Relaxed structures from a DFT study of S substituting for Al at the Σ3 (111)[1-10] symmetric tilt grain boundary in CsCl-type NiAl

They can include metastable forms and reference structures, such as a clean host or a free molecule. Learned potentials proposed many of the starting structures, and made any amorphous part.

A bicrystal and its third vector (Al63Ni64S), relaxed in r2SCAN:
128
Lattice="8.0999 0 -0.0001 4.05 7.0148 -0.0001 -0.0005 -0.0003 27.1512" pbc="T T T"
Al 1.015 0.587 -0.001
Al 5.065 0.587 0
Al 3.04 4.094 0
Al 7.09 4.094 0.002
Ni 5.065 2.925 1.182
Ni 9.115 2.924 1.182
Ni 7.09 6.432 1.182
Ni 11.14 6.432 1.179
Al 3.04 1.756 1.757
Al 7.09 1.757 1.756
Al 5.066 5.263 1.756
Al 9.114 5.262 1.756
Ni 1.015 0.587 2.577
Ni 5.065 0.587 2.577
Ni 3.04 4.094 2.577
Ni 7.09 4.094 2.581
Al 5.068 2.926 3.527
Al 9.116 2.926 3.527
Al 7.092 6.432 3.527
Al 11.142 6.433 3.52
Ni 3.043 1.757 4.289
Ni 7.093 1.756 4.285
Ni 5.066 5.265 4.285
Ni 9.118 5.265 4.284
Al 1.02 0.589 5.107
Al 5.066 0.589 5.107
Al 3.043 4.093 5.107
Al 7.093 4.095 5.122
Ni 5.062 2.923 5.986
Ni 9.125 2.923 5.986
Ni 7.093 6.442 5.986
Ni 11.144 6.434 5.969
Al 3.043 1.757 6.803
Al 7.093 1.765 6.769
Al 5.075 5.261 6.769
Al 9.111 5.261 6.769
Ni 1.012 0.585 7.572
Ni 5.074 0.584 7.572
Ni 3.043 4.102 7.572
Ni 7.093 4.095 7.616
Al 11.144 6.434 8.423
Al 5.059 2.921 8.457
Al 9.128 2.921 8.457
Al 7.093 6.445 8.457
Ni 7.093 1.767 9.243
Ni 5.076 5.26 9.243
Ni 9.111 5.26 9.242
Ni 3.043 1.757 9.426
Al 0.955 0.552 10.007
Al 5.133 0.551 10.006
Al 3.044 4.17 10.006
Al 7.095 4.096 10.063
Ni 5.048 2.915 11.013
Ni 9.144 2.915 11.014
Ni 11.145 6.435 11.001
Ni 7.096 6.462 11.014
S 3.047 1.76 11.623
Al 7.095 1.751 11.812
Al 5.064 5.27 11.812
Al 9.128 5.27 11.812
Ni 1.107 0.64 12.366
Ni 4.983 0.641 12.366
Ni 3.046 3.995 12.366
Ni 7.096 4.097 12.401
Al 5.129 2.962 13.634
Al 9.063 2.961 13.634
Al 7.096 6.369 13.634
Al 11.146 6.436 13.557
Ni 1.009 0.583 14.746
Ni 5.084 0.583 14.745
Ni 3.046 4.112 14.745
Ni 7.096 4.097 14.805
Al 3.046 1.759 15.295
Al 7.096 1.757 15.375
Al 5.07 5.267 15.375
Al 9.122 5.267 15.375
Ni 11.146 6.436 16.141
Ni 5.064 2.924 16.183
Ni 9.127 2.924 16.182
Ni 7.096 6.443 16.182
Al 1.015 0.586 17.104
Al 5.073 0.586 17.103
Al 3.044 4.101 17.103
Al 7.094 4.096 17.133
Ni 3.044 1.758 17.835
Ni 7.093 1.752 17.897
Ni 5.063 5.267 17.897
Ni 9.123 5.267 17.897
Al 5.064 2.924 18.703
Al 9.122 2.924 18.703
Al 7.093 6.439 18.703
Al 11.143 6.434 18.701
Ni 1.015 0.586 19.563
Ni 5.069 0.586 19.563
Ni 3.042 4.097 19.563
Ni 7.092 4.095 19.576
Al 3.042 1.757 20.358
Al 7.092 1.756 20.377
Al 5.067 5.265 20.377
Al 9.118 5.265 20.376
Ni 5.066 2.925 21.172
Ni 9.12 2.925 21.172
Ni 7.093 6.436 21.172
Ni 11.143 6.434 21.182
Al 1.018 0.588 22.039
Al 5.066 0.588 22.039
Al 3.042 4.094 22.039
Al 7.092 4.095 22.043
Ni 3.042 1.756 22.855
Ni 7.092 1.755 22.866
Ni 5.066 5.265 22.866
Ni 9.118 5.265 22.865
Al 5.065 2.924 23.626
Al 9.117 2.925 23.626
Al 7.091 6.434 23.626
Al 11.141 6.433 23.63
Ni 1.014 0.586 24.572
Ni 5.065 0.586 24.572
Ni 3.039 4.094 24.572
Ni 7.089 4.093 24.571
Al 3.039 1.755 25.389
Al 7.089 1.755 25.396
Al 5.064 5.263 25.396
Al 9.115 5.263 25.395
Ni 5.063 2.924 25.97
Ni 9.115 2.924 25.97
Ni 7.089 6.432 25.97
Ni 11.139 6.431 25.972

A bicrystal and its third vector (Al31Ni32S), relaxed in r2SCAN:
64
Lattice="4.05 0 -0.0002 0 7.0148 0.0071 -0.0014 0.0276 27.1821" pbc="T T T"
Al 1.017 0.584 0.001
Ni 1.017 2.92 1.184
Ni 3.041 6.428 1.182
Al 1.016 5.258 1.743
Al 3.042 1.752 1.756
Ni 1.018 0.58 2.579
Ni 3.041 4.093 2.583
Al 1.016 2.923 3.526
Al 3.041 6.436 3.525
Ni 3.042 1.76 4.285
Ni 1.014 5.264 4.261
Al 1.018 0.588 5.11
Al 3.038 4.1 5.117
Ni 1.008 2.929 5.977
Ni 3.047 6.443 5.979
Al 3.037 1.766 6.774
Al 1.019 5.264 6.755
Ni 1.014 0.593 7.589
Ni 3.044 4.096 7.604
Al 3.044 6.438 8.425
Al 1.008 2.929 8.451
Ni 1.035 5.257 9.226
Ni 2.989 1.748 9.3
Al 0.992 0.526 10.005
Al 3.064 4.176 10.035
Ni 2.993 6.47 10.991
Ni 1.096 2.933 11.119
S 3.198 1.901 11.512
Al 1.003 5.302 11.825
Ni 0.768 0.625 12.402
Ni 3.054 4.06 12.405
Al 2.983 6.417 13.615
Al 1.03 3.018 13.715
Ni 1.033 0.628 14.761
Ni 3.043 4.149 14.81
Al 3.05 1.799 15.353
Al 1.013 5.313 15.428
Ni 1.018 2.966 16.234
Ni 3.041 6.486 16.187
Al 1.017 0.628 17.131
Al 3.041 4.146 17.155
Ni 3.042 1.8 17.888
Ni 1.013 5.314 17.945
Al 1.017 2.967 18.74
Al 3.04 6.484 18.734
Ni 1.016 0.629 19.594
Ni 3.042 4.142 19.606
Al 3.041 1.802 20.396
Al 1.016 5.311 20.415
Ni 1.017 2.97 21.205
Ni 3.041 6.482 21.21
Al 1.016 0.634 22.07
Al 3.041 4.141 22.075
Ni 3.04 1.801 22.889
Ni 1.016 5.312 22.903
Al 1.015 2.971 23.658
Al 3.041 6.481 23.661
Ni 1.015 0.633 24.604
Ni 3.04 4.144 24.605
Al 3.04 1.803 25.421
Al 1.016 5.31 25.429
Ni 1.015 2.97 26.001
Ni 3.041 6.48 26.004
Al 3.041 4.112 27.183
